Relaxed structures: Fr2MgS2

In Fr2MgS2, a fraction x of the S atoms was replaced by Se. Every composition used one cell of 10 atoms with 4 of these sites, and the atoms and the lattice relaxed.

Fr2MgS2 (Ibam), relaxed in PBEsol (VASP):
{"group": "Ibam", "cell": {"a": 7.402, "b": 13.989, "c": 6.52}, "sites": [["Fr", "8j", 0.1601, 0.3492, 0.5], ["Mg", "4a", 0, 0, 0.25], ["S", "8j", 0.1773, 0.0945, 0.5]]}

Fr2MgS2 (Ibam), relaxed in MS-PBEl (VASP):
{"group": "Ibam", "cell": {"a": 7.733, "b": 14.339, "c": 6.633}, "sites": [["Fr", "8j", 0.1645, 0.3507, 0.5], ["Mg", "4a", 0, 0, 0.25], ["S", "8j", 0.1708, 0.0924, 0.5]]}

Fr4Mg2SeS3 (Cm), relaxed in PBEsol (VASP):
{"group": "Cm", "cell": {"a": 15.741, "b": 6.58, "c": 7.481, "beta": 116.39}, "sites": [["Fr", "2a", 0.1496, 0, 0.4895], ["Fr", "2a", 0.1538, 0.5, 0.8175], ["Fr", "2a", 0.3436, 0, 0.1852], ["Fr", "2a", 0.3577, 0.5, 0.5136], ["Mg", "4b", 0.4972, 0.2541, 0.9943], ["S", "2a", 0.092, 0, 0.9082], ["S", "2a", 0.4047, 0.5, 0.0855], ["S", "2a", 0.4052, 0, 0.7356], ["Se", "2a", 0.0989, 0.5, 0.2763]]}

Fr4Mg2SeS3 (Cm), relaxed in r2SCAN (VASP):
{"group": "Cm", "cell": {"a": 15.942, "b": 6.634, "c": 7.62, "beta": 116.11}, "sites": [["Fr", "2a", 0.1498, 0, 0.4895], ["Fr", "2a", 0.1551, 0.5, 0.8155], ["Fr", "2a", 0.3419, 0, 0.1853], ["Fr", "2a", 0.3576, 0.5, 0.5137], ["Mg", "4b", 0.4974, 0.2541, 0.9949], ["S", "2a", 0.0899, 0, 0.9085], ["S", "2a", 0.4066, 0.5, 0.0847], ["S", "2a", 0.4069, 0, 0.7433], ["Se", "2a", 0.0974, 0.5, 0.2698]]}

Fr4Mg2SeS3 (Cm), relaxed in MS-PBEl (VASP):
{"group": "Cm", "cell": {"a": 16.184, "b": 6.701, "c": 7.809, "beta": 116.67}, "sites": [["Fr", "2a", 0.1476, 0, 0.4839], ["Fr", "2a", 0.152, 0.5, 0.8181], ["Fr", "2a", 0.3445, 0, 0.1785], ["Fr", "2a", 0.3591, 0.5, 0.5192], ["Mg", "4b", 0.4976, 0.2546, 0.9955], ["S", "2a", 0.0894, 0, 0.9105], ["S", "2a", 0.4071, 0.5, 0.0824], ["S", "2a", 0.4076, 0, 0.7475], ["Se", "2a", 0.0976, 0.5, 0.2691]]}

Fr2MgSeS (Ima2), relaxed in PBEsol (VASP):
{"group": "Ima2", "cell": {"a": 6.658, "b": 7.519, "c": 14.269}, "sites": [["Fr", "4b", 0.25, 0.1554, 0.6025], ["Fr", "4b", 0.25, 0.6662, 0.4028], ["Mg", "4a", 0, 0, 0.2444], ["S", "4b", 0.25, 0.6728, 0.6542], ["Se", "4b", 0.25, 0.1842, 0.3461]]}

Fr2MgSeS (Ima2), relaxed in r2SCAN (VASP):
{"group": "Ima2", "cell": {"a": 6.709, "b": 7.655, "c": 14.484}, "sites": [["Fr", "4b", 0.25, 0.1548, 0.6014], ["Fr", "4b", 0.25, 0.6646, 0.4037], ["Mg", "4a", 0, 0, 0.2446], ["S", "4b", 0.25, 0.6687, 0.6561], ["Se", "4b", 0.25, 0.1809, 0.3442]]}

Fr2MgSeS (Ima2), relaxed in MS-PBEl (VASP):
{"group": "Ima2", "cell": {"a": 6.787, "b": 7.838, "c": 14.614}, "sites": [["Fr", "4b", 0.25, 0.1613, 0.6031], ["Fr", "4b", 0.25, 0.6676, 0.401], ["Mg", "4a", 0, 0, 0.2449], ["S", "4b", 0.25, 0.6652, 0.6567], ["Se", "4b", 0.25, 0.1797, 0.3443]]}

Fr4Mg2Se3S (Cm), relaxed in PBEsol (VASP):
{"group": "Cm", "cell": {"a": 16.064, "b": 6.715, "c": 7.587, "beta": 116.49}, "sites": [["Fr", "2a", 0.1456, 0.5, 0.4909], ["Fr", "2a", 0.1504, 0, 0.8103], ["Fr", "2a", 0.3429, 0.5, 0.1786], ["Fr", "2a", 0.3551, 0, 0.52], ["Mg", "4b", 0.003, 0.2544, 0.9994], ["S", "2a", 0.0931, 0.5, 0.9126], ["Se", "2a", 0.1, 0, 0.274], ["Se", "2a", 0.4031, 0, 0.0894], ["Se", "2a", 0.4038, 0.5, 0.7255]]}

Fr4Mg2Se3S (Cm), relaxed in MS-PBEl (VASP):
{"group": "Cm", "cell": {"a": 16.529, "b": 6.851, "c": 7.9, "beta": 116.85}, "sites": [["Fr", "2a", 0.1449, 0.5, 0.4844], ["Fr", "2a", 0.1495, 0, 0.8135], ["Fr", "2a", 0.3448, 0.5, 0.1772], ["Fr", "2a", 0.3562, 0, 0.5227], ["Mg", "4b", 0.0026, 0.2549, 0.9994], ["S", "2a", 0.0902, 0.5, 0.9169], ["Se", "2a", 0.0979, 0, 0.2652], ["Se", "2a", 0.4052, 0, 0.0874], ["Se", "2a", 0.406, 0.5, 0.7339]]}

Fr2MgSe2 (Ibam), relaxed in PBEsol (VASP):
{"group": "Ibam", "cell": {"a": 7.636, "b": 14.506, "c": 6.782}, "sites": [["Fr", "8j", 0.1618, 0.3506, 0.5], ["Mg", "4a", 0, 0, 0.25], ["Se", "8j", 0.1811, 0.0971, 0.5]]}

Fr2MgSe2 (Ibam), relaxed in r2SCAN (VASP):
{"group": "Ibam", "cell": {"a": 7.772, "b": 14.736, "c": 6.839}, "sites": [["Fr", "8j", 0.1605, 0.3499, 0.5], ["Mg", "4a", 0, 0, 0.25], ["Se", "8j", 0.177, 0.0952, 0.5]]}

Fr2MgSe2 (Ibam), relaxed in MS-PBEl (VASP):
{"group": "Ibam", "cell": {"a": 7.938, "b": 14.891, "c": 6.927}, "sites": [["Fr", "8j", 0.1653, 0.3522, 0.5], ["Mg", "4a", 0, 0, 0.25], ["Se", "8j", 0.175, 0.0948, 0.5]]}
